Relaxed crystal structures

La5In2Te2 (Cmce), relaxed in r2SCAN+rVV10:
{"group": "Cmce", "cell": {"a": 16.303, "b": 8.58, "c": 8.542}, "sites": [["La", "4a", 0, 0, 0], ["La", "16g", 0.1358, 0.1727, 0.3313], ["In", "8f", 0, 0.1223, 0.6222], ["Te", "8d", 0.2024, 0, 0]]}

Ca6Zn2In (Immm), relaxed in r2SCAN+rVV10:
{"group": "Immm", "cell": {"a": 9.912, "b": 10.322, "c": 10.9}, "sites": [["Ca", "8l", 0, 0.3111, 0.248], ["Ca", "8m", 0.1937, 0, 0.1654], ["Ca", "8n", 0.2819, 0.319, 0], ["Zn", "4g", 0, 0.1718, 0], ["Zn", "4i", 0, 0, 0.3827], ["In", "2b", 0, 0.5, 0.5], ["In", "2d", 0.5, 0, 0.5]]}

Ca6Zn2In (P-62m), relaxed in r2SCAN+rVV10:
{"group": "P-62m", "cell": {"a": 7.934, "c": 5.088}, "sites": [["Ca", "3f", 0.5851, 0, 0], ["Ca", "3g", 0.2581, 0, 0.5], ["Zn", "2d", "1/3", "2/3", 0.5], ["In", "1a", 0, 0, 0]]}

Mg6AgIn3 (P21/m), relaxed in r2SCAN+rVV10:
{"group": "P2_1/m", "cell": {"a": 9.737, "b": 4.418, "c": 9.95, "beta": 91.84}, "sites": [["Mg", "2e", 0.0517, 0.25, 0.3918], ["Mg", "2e", 0.1478, 0.25, 0.698], ["Mg", "2e", 0.2239, 0.25, 0.994], ["Mg", "2e", 0.4493, 0.25, 0.5987], ["Mg", "2e", 0.6576, 0.25, 0.1977], ["Mg", "2e", 0.8668, 0.25, 0.8194], ["Ag", "2e", 0.9446, 0.25, 0.1127], ["In", "2e", 0.3481, 0.25, 0.2939], ["In", "2e", 0.5482, 0.25, 0.9013], ["In", "2e", 0.7564, 0.25, 0.5003]]}

ScCu2In (Fm-3m), relaxed in r2SCAN+rVV10:
{"group": "Fm-3m", "cell": {"a": 6.335}, "sites": [["Sc", "4a", 0, 0, 0], ["Cu", "8c", 0.25, 0.25, 0.25], ["In", "4b", 0.5, 0.5, 0.5]]}

ScCu2In (Fm-3m), relaxed in PBEsol:
{"group": "Fm-3m", "cell": {"a": 6.317}, "sites": [["Sc", "4a", 0, 0, 0], ["Cu", "8c", 0.25, 0.25, 0.25], ["In", "4b", 0.5, 0.5, 0.5]]}

BaPdIn2 (Cmcm), relaxed in r2SCAN+rVV10:
{"group": "Cmcm", "cell": {"a": 4.563, "b": 11.673, "c": 8.007}, "sites": [["Ba", "4c", 0, 0.0487, 0.25], ["Pd", "4c", 0, 0.7764, 0.25], ["In", "8f", 0, 0.3337, 0.0571]]}
